Relaxed structures from a DFT study of interstitial H near the interface of amorphous Al2O3 on amorphous InGaZnO4

They can include metastable forms and reference structures, such as a clean host or a free molecule. Learned potentials proposed many of the starting structures, and made any amorphous part.

A periodic cell (Al52Ga20HIn20O158Zn20, charge -1), relaxed in HSE06:
271
Lattice="11 0 0 0 11 0 0 0 25.6374" pbc="T T T"
O 7.572 9.426 0.224
O 0.274 9.881 0.2
Ga 8.315 3.761 0.29
In 2.573 3.926 0.46
Zn 6.899 0.195 0.633
Zn 3.54 0.541 0.691
O 5.689 7.158 0.664
In 9.421 9.039 1.029
Ga 5.66 5.254 1.06
O 8.939 5.34 1.094
In 10.929 6.109 1.114
In 3.541 7.481 1.099
O 1.369 7.686 1.093
O 5.784 3.174 1.152
O 3.812 5.371 1.249
O 9.152 2.679 1.525
O 3.011 2.206 1.643
Zn 0.057 2.864 1.619
O 3.357 9.779 1.557
O 0.404 0.925 1.69
Zn 1.483 9.626 1.797
O 0.929 4.498 2.173
O 5.783 0.235 2.296
O 9.752 7.505 2.497
O 8.853 10.498 2.461
Ga 5.821 2.065 2.558
O 6.353 5.462 2.829
Zn 8.498 5.789 2.995
Ga 10.418 0.227 3.059
O 4.239 7.689 3.091
Zn 8.893 2.827 3.432
In 4.29 9.855 3.449
Ga 2.817 2.022 3.452
O 0.505 9.713 3.501
O 7.254 1.964 3.672
O 1.269 6.798 3.724
O 4.605 2.597 3.872
Ga 1.455 4.938 3.921
Ga 10.869 7.952 3.906
Zn 5.031 4.596 4.03
O 2.901 0.319 4.066
In 6.036 7.244 4.112
In 7.376 10.881 4.083
O 9.386 4.479 4.237
O 10.188 1.454 4.383
O 1.645 3.051 4.385
O 6.066 9.301 4.37
O 3.269 5.156 4.591
Zn 3.028 7.13 4.571
O 7.904 6.751 4.826
Zn 1.718 10.134 5.086
O 3.178 8.899 5.314
O 6.174 4.055 5.548
O 8.735 10.123 5.48
Ga 5.52 2.316 5.577
Zn 10.943 3.24 5.585
O 10.573 8.122 5.67
O 6.457 0.815 5.837
O 0.863 5.037 5.814
In 8.246 4.781 5.962
O 5.085 6.771 5.984
In 9.77 0.703 6.331
In 8.555 8.175 6.33
In 2.684 4.068 6.399
O 3.93 2.3 6.571
O 9.331 2.852 6.663
Zn 0.192 6.586 6.745
O 0.824 10.795 6.714
In 4.606 8.556 6.872
Zn 2.404 1.098 7.18
O 1.17 2.689 7.177
O 9.275 6.316 7.255
Zn 5.599 5.418 7.37
O 4.403 10.567 7.442
O 6.816 8.723 7.454
O 1.506 7.686 7.691
In 6.558 10.878 7.676
O 7.324 4.5 7.85
Ga 0.741 9.339 7.928
O 8.552 0.624 7.988
O 3.974 4.489 7.968
In 8.041 2.648 8.496
Ga 4.353 2.714 8.579
O 6.016 1.829 8.663
O 10.064 9.129 8.703
O 3.043 1.391 9.029
In 0.273 3.064 9.006
Zn 8.537 5.598 8.958
O 4.318 8.47 9.021
Ga 3.783 10.314 9.186
O 5.896 6.223 9.251
O 1.939 9.848 9.306
Zn 2.318 7.582 9.448
O 9.45 3.884 9.557
In 6.439 8.21 9.644
O 10.821 1.147 9.697
O 7.043 10.216 9.787
In 9.143 10.865 9.915
O 1.731 4.002 10.05
Zn 1.54 0.518 10.213
O 8.365 7.089 10.234
Ga 10.032 7.971 10.205
O 4.528 3.495 10.366
Ga 4.736 5.351 10.363
H 4.653 10.86 10.377
O 8.072 1.653 10.524
O 0.519 6.984 10.465
Zn 6.216 1.035 10.559
O 3.245 6.494 10.732
Ga 2.894 3.057 11.195
O 9.825 9.428 11.368
In 1.266 5.421 11.638
O 2.164 1.463 11.747
In 9.197 2.864 11.698
O 3.272 9.357 11.949
O 5.47 5.981 12.021
Zn 7.554 6.281 11.979
Ga 4.189 7.579 11.988
O 5.809 8.566 11.996
O 10.951 3.751 12.155
O 5.3 1.232 12.254
O 8.16 4.539 12.433
O 2.867 4.3 12.527
Zn 4.859 10.381 12.477
O 10.141 1.213 12.89
Ga 0.973 1.308 13.135
Ga 9.764 8.934 13.126
O 8.248 7.778 13.215
Zn 4.373 4.97 13.434
Ga 2.206 9.08 13.402
O 3.269 7.295 13.542
O 0.501 8.242 13.521
Ga 5.94 2.074 13.713
O 0.614 5.581 13.716
Ga 6.63 8.467 13.75
O 7.782 2.215 13.855
Al 10.996 3.979 13.908
O 5.879 3.882 14.037
O 1.496 10.764 13.976
Al 7.775 4.073 14.087
O 6.199 10.207 14.108
O 1.036 2.647 14.372
O 9.471 9.933 14.618
Al 0.623 6.941 14.736
In 9.287 1.062 14.828
O 9.492 3.863 14.866
O 7.482 5.576 15.074
O 3.063 9.201 15.141
O 5.73 7.608 15.235
Al 3.647 7.489 15.345
O 5.313 1.47 15.396
O 4.136 5.688 15.399
O 10.18 7.213 15.683
Al 1.927 10.432 15.706
Al 6.169 10.944 15.697
Al 5.841 5.664 15.838
O 1.977 6.751 15.801
O 3.071 3.398 15.896
Al 1.395 2.534 16.138
Al 8.606 6.49 16.133
Al 9.812 8.965 16.07
O 7.813 0.295 16.248
Al 2.494 5.047 16.156
O 2.234 1.002 16.335
O 10.533 1.873 16.443
O 0.707 4.263 16.437
O 8.174 8.257 16.398
O 0.44 9.658 16.414
Al 4.594 2.753 16.452
Al 9.852 3.572 16.694
O 5.751 4.086 16.808
O 5.513 9.761 16.817
Al 6.486 8.219 16.934
O 8.078 2.777 17.245
O 8.917 5.114 17.235
O 3.972 7.67 17.316
O 6.672 6.389 17.364
Al 7.289 4.279 17.642
O 2.708 10.154 17.709
Al 7.901 1.132 17.797
O 2.6 5.216 17.92
Al 4.179 9.315 17.866
O 4.292 1.909 17.956
O 1.529 2.526 18.133
Al 0.963 9.563 18.12
Al 2.625 1.038 18.175
Al 2.747 6.885 18.357
O 10.28 3.47 18.545
Al 1.115 4.314 18.5
O 1.371 7.932 18.586
O 10.181 9.068 18.601
O 6.486 0.52 18.668
Al 10.886 1.779 18.72
O 6.713 8.482 18.723
O 9.325 0.791 18.773
O 0.85 0.175 18.879
O 0.088 5.739 18.864
Al 9.447 5.026 19.22
Al 7.189 6.772 19.15
O 7.442 4.718 19.345
O 8.922 6.813 19.346
Al 10.681 7.413 19.285
Al 5.112 1.484 19.491
O 4.541 9.339 19.647
Al 9.479 10.284 19.677
Al 6.373 9.95 19.803
O 3.337 0.857 19.907
O 3.459 6.755 19.971
O 1.833 4.255 20.307
O 5.943 6.373 20.358
O 0.428 1.878 20.504
O 5.979 2.78 20.463
O 7.986 10.152 20.516
Al 0.96 0.166 20.756
Al 6.141 4.605 20.786
Al 4.843 7.75 20.755
O 5.568 0.333 20.894
O 9.757 4.689 20.947
O 2.053 9.727 20.861
Al 2.929 5.452 21.025
O 0.101 7.439 21.007
Al 3.741 10.437 20.961
O 10.426 10.349 21.115
Al 1.302 3.012 21.443
O 6.197 8.765 21.462
O 4.357 4.549 21.614
Al 6.592 1.64 21.822
Al 0.059 5.748 21.806
Al 1.659 8.138 21.774
O 3.618 8.246 22.02
O 1.832 6.261 22.15
Al 7.583 9.6 22.141
O 8.253 2.322 22.252
O 7.173 4.831 22.303
Al 8.859 4.181 22.387
O 2.679 2.435 22.478
O 0.999 0.413 22.566
O 0.447 3.972 22.622
O 3.859 10.918 22.757
Al 4.134 3.343 22.893
Al 10.599 10.205 22.893
O 6.981 0.081 23.012
O 9.043 9.049 22.996
O 5.6 2.378 23.118
O 9.776 5.912 23.08
Al 2.466 0.843 23.309
O 0.752 8.811 23.268
O 5.026 6.42 23.601
Al 4.143 7.886 23.642
Al 6.569 5.729 23.712
Al 9.267 7.432 23.75
Al 5.339 10.802 23.728
Al 8.69 1.704 23.871
O 9.98 0.509 24.179
O 9.31 3.525 24.187
O 7.572 7.129 24.191
O 5.365 9.099 24.245
Al 0.098 3.899 24.307
O 4.047 3.45 24.656
O 2.829 8.018 24.766
O 2.154 0.517 24.965
Al 5.703 2.615 25.01
Al 1.045 8.362 24.998
O 6.686 4.576 25.098
O 5.18 0.785 25.206
O 7.489 1.931 25.171
O 0.981 5.107 25.198
O 10.255 7.635 25.206
Al 6.546 8.179 25.203
O 0.595 2.545 25.302
Al 0.44 0.717 25.477

A periodic cell (Al52Ga20In20O158Zn20), relaxed in r2SCAN:
270
Lattice="11 0 0 0 11 0 0 0 25.6374" pbc="T T T"
O 7.577 9.448 0.247
O 0.288 9.902 0.249
Ga 8.307 3.745 0.323
In 2.569 3.921 0.492
Zn 6.932 0.222 0.667
Zn 3.547 0.524 0.689
O 5.708 7.168 0.706
Ga 5.684 5.261 1.073
O 8.952 5.325 1.124
In 10.937 6.124 1.135
In 3.553 7.475 1.122
O 1.38 7.701 1.135
In 9.426 9.062 1.065
O 5.83 3.178 1.177
O 3.834 5.354 1.313
O 9.121 2.65 1.584
O 3.358 9.799 1.607
O 3.074 2.181 1.656
Zn 0.026 2.882 1.675
O 0.42 0.953 1.752
Zn 1.484 9.621 1.844
O 0.936 4.501 2.186
O 5.836 0.232 2.363
O 9.733 7.511 2.54
O 8.839 10.544 2.493
Ga 5.812 2.074 2.583
O 6.396 5.467 2.85
Zn 8.513 5.784 3.012
Ga 10.411 0.257 3.112
O 4.255 7.679 3.12
Ga 2.833 2.003 3.455
Zn 8.866 2.842 3.48
O 0.484 9.716 3.536
In 4.289 9.854 3.502
O 7.196 2.036 3.796
O 1.223 6.769 3.784
O 4.603 2.633 3.902
Zn 5.016 4.634 4.002
Ga 1.427 4.908 3.958
Ga 10.838 7.955 3.965
In 6.075 7.253 4.129
In 7.378 10.887 4.131
O 2.933 0.345 4.194
O 1.626 3.02 4.341
O 9.402 4.478 4.289
O 10.139 1.47 4.461
O 6.042 9.309 4.496
O 3.257 5.141 4.619
Zn 3.013 7.107 4.567
O 7.953 6.802 4.884
Zn 1.699 10.106 5.097
O 3.147 8.862 5.312
Ga 5.658 2.376 5.534
O 6.204 4.153 5.545
O 8.775 10.102 5.49
Zn 0.067 3.075 5.596
O 10.618 8.119 5.755
O 6.48 0.822 5.896
O 0.868 4.943 5.883
In 8.277 4.883 5.985
O 5.085 6.745 5.988
In 9.821 0.632 6.436
In 2.76 4.088 6.46
In 8.591 8.22 6.458
O 4.109 2.369 6.645
O 0.817 10.742 6.717
Zn 0.201 6.508 6.752
In 4.617 8.536 6.854
Zn 2.678 0.989 7.038
O 9.66 2.785 6.952
O 1.433 2.537 7.16
Zn 5.637 5.395 7.339
O 9.293 6.309 7.327
O 4.221 10.566 7.319
O 6.776 8.752 7.506
O 1.53 7.621 7.666
In 6.473 10.889 7.726
Ga 0.657 9.239 7.83
O 7.36 4.447 7.854
O 8.479 0.569 8.014
O 4.008 4.525 8.086
In 8.072 2.619 8.555
Ga 4.398 2.69 8.613
O 9.949 9.038 8.59
O 6.031 1.803 8.738
In 0.2 3.024 8.801
Zn 8.535 5.556 9.016
O 4.365 8.624 9.106
Ga 3.567 10.272 9.074
O 3.232 1.149 9.159
O 5.843 6.261 9.17
O 1.777 9.746 9.31
O 10.772 1.099 9.55
Zn 2.135 7.525 9.479
O 9.462 3.897 9.638
In 6.432 8.221 9.701
O 6.87 10.291 9.861
In 9.085 10.866 9.945
O 1.653 3.908 9.985
Zn 1.433 0.48 10.177
Ga 4.644 5.33 10.214
O 8.291 7.083 10.23
Ga 9.959 7.939 10.151
O 4.49 3.451 10.386
O 0.411 6.904 10.405
Zn 6.231 1.119 10.632
O 8.08 1.663 10.557
O 3.186 6.491 10.66
Ga 2.828 3.022 11.181
O 9.799 9.409 11.302
In 1.149 5.331 11.602
O 2.115 1.408 11.681
In 9.226 2.882 11.726
O 3.326 9.412 11.814
O 5.412 5.953 11.915
Ga 4.19 7.555 11.901
Zn 7.487 6.274 11.976
O 5.832 8.531 11.993
O 5.205 1.191 12.215
O 10.992 3.656 12.28
O 8.146 4.559 12.406
O 2.811 4.283 12.501
Zn 4.899 10.328 12.524
O 10.089 1.094 12.802
Ga 0.911 1.277 13.058
Ga 9.773 8.963 13.091
O 8.271 7.772 13.19
Ga 2.246 9.114 13.308
Zn 4.354 4.946 13.357
O 0.518 8.282 13.426
O 3.258 7.359 13.461
O 0.544 5.62 13.648
Ga 5.899 2.054 13.665
O 7.745 2.187 13.764
Ga 6.663 8.454 13.757
O 1.515 10.757 13.91
O 5.85 3.865 13.969
Al 7.743 4.058 14.047
Al 0.065 3.992 14.079
O 6.221 10.206 14.088
O 1.012 2.522 14.354
O 9.465 9.942 14.596
Al 0.624 6.989 14.653
In 9.282 1.084 14.791
O 9.43 3.774 14.843
O 7.465 5.579 15.031
O 3.111 9.238 15.082
O 5.726 7.614 15.216
O 4.12 5.703 15.316
Al 3.644 7.512 15.29
O 5.296 1.466 15.36
O 10.192 7.241 15.628
Al 1.943 10.443 15.643
O 1.974 6.786 15.723
Al 6.168 10.951 15.684
O 3.067 3.411 15.847
Al 5.819 5.691 15.806
Al 1.412 2.524 16.097
O 0.659 4.273 16.089
Al 2.453 5.062 16.075
Al 8.625 6.499 16.061
Al 9.818 8.984 16.058
O 7.812 0.322 16.229
O 2.252 0.998 16.316
Al 4.588 2.766 16.414
O 8.172 8.257 16.361
O 0.463 9.669 16.37
O 10.535 1.871 16.49
Al 9.819 3.574 16.669
O 5.744 4.104 16.759
O 5.519 9.762 16.802
Al 6.497 8.223 16.928
O 8.069 2.808 17.249
O 8.924 5.143 17.194
O 3.961 7.664 17.29
O 6.651 6.39 17.356
Al 7.274 4.325 17.617
O 2.726 10.161 17.704
Al 7.895 1.153 17.786
O 4.301 1.936 17.932
O 2.516 5.22 17.85
Al 4.185 9.307 17.856
Al 2.635 1.053 18.15
O 1.542 2.583 18.068
Al 0.98 9.584 18.081
Al 2.734 6.881 18.335
O 10.317 3.515 18.502
Al 10.882 1.789 18.637
Al 1.151 4.31 18.637
O 1.371 7.95 18.565
O 10.183 9.097 18.566
O 6.482 0.531 18.655
O 6.729 8.498 18.714
O 0.867 0.205 18.836
O 9.317 0.813 18.768
O 0.114 5.751 18.898
Al 7.196 6.786 19.145
Al 9.453 5.047 19.212
O 7.457 4.742 19.329
O 8.935 6.835 19.331
Al 10.69 7.441 19.279
Al 5.119 1.515 19.477
O 4.544 9.344 19.644
Al 9.474 10.3 19.665
Al 6.376 9.965 19.795
O 3.335 0.894 19.893
O 3.453 6.739 19.95
O 1.875 4.241 20.345
O 5.946 6.387 20.355
O 0.441 1.913 20.45
O 5.991 2.799 20.465
O 7.986 10.166 20.519
Al 0.969 0.198 20.724
Al 4.837 7.761 20.75
Al 6.155 4.622 20.791
O 5.563 0.35 20.886
O 9.762 4.707 20.943
O 2.07 9.757 20.863
O 0.103 7.479 21.01
Al 3.756 10.481 20.95
Al 2.946 5.471 21.062
O 10.44 10.367 21.095
Al 1.297 2.994 21.476
O 6.193 8.772 21.471
O 4.377 4.572 21.642
Al 6.597 1.649 21.83
Al 0.049 5.78 21.812
Al 1.665 8.167 21.782
O 3.611 8.213 22.03
Al 7.586 9.604 22.145
O 1.817 6.268 22.162
O 8.267 2.328 22.264
O 7.189 4.845 22.309
Al 8.877 4.184 22.395
O 0.998 0.47 22.541
O 2.692 2.453 22.503
O 0.421 3.959 22.637
O 3.866 10.92 22.767
Al 4.145 3.365 22.922
Al 10.61 10.237 22.882
O 6.978 0.086 23.017
O 9.056 9.068 23
O 5.612 2.392 23.135
O 9.779 5.932 23.093
Al 2.47 0.85 23.314
O 0.772 8.855 23.285
O 5.025 6.409 23.649
Al 6.583 5.736 23.724
Al 4.144 7.88 23.658
Al 9.271 7.453 23.768
Al 5.344 10.798 23.75
Al 8.708 1.713 23.887
O 10.004 0.523 24.202
O 9.315 3.532 24.22
O 7.578 7.144 24.214
Al 0.104 3.914 24.335
O 5.363 9.096 24.268
O 4.058 3.455 24.691
O 2.833 8.029 24.791
O 2.151 0.523 24.974
Al 5.712 2.617 25.028
Al 1.052 8.386 25.02
O 6.697 4.581 25.111
O 5.194 0.784 25.236
O 7.501 1.928 25.19
O 0.997 5.137 25.203
O 10.266 7.655 25.227
Al 6.553 8.192 25.23
O 0.603 2.569 25.36
Al 0.448 0.735 25.521
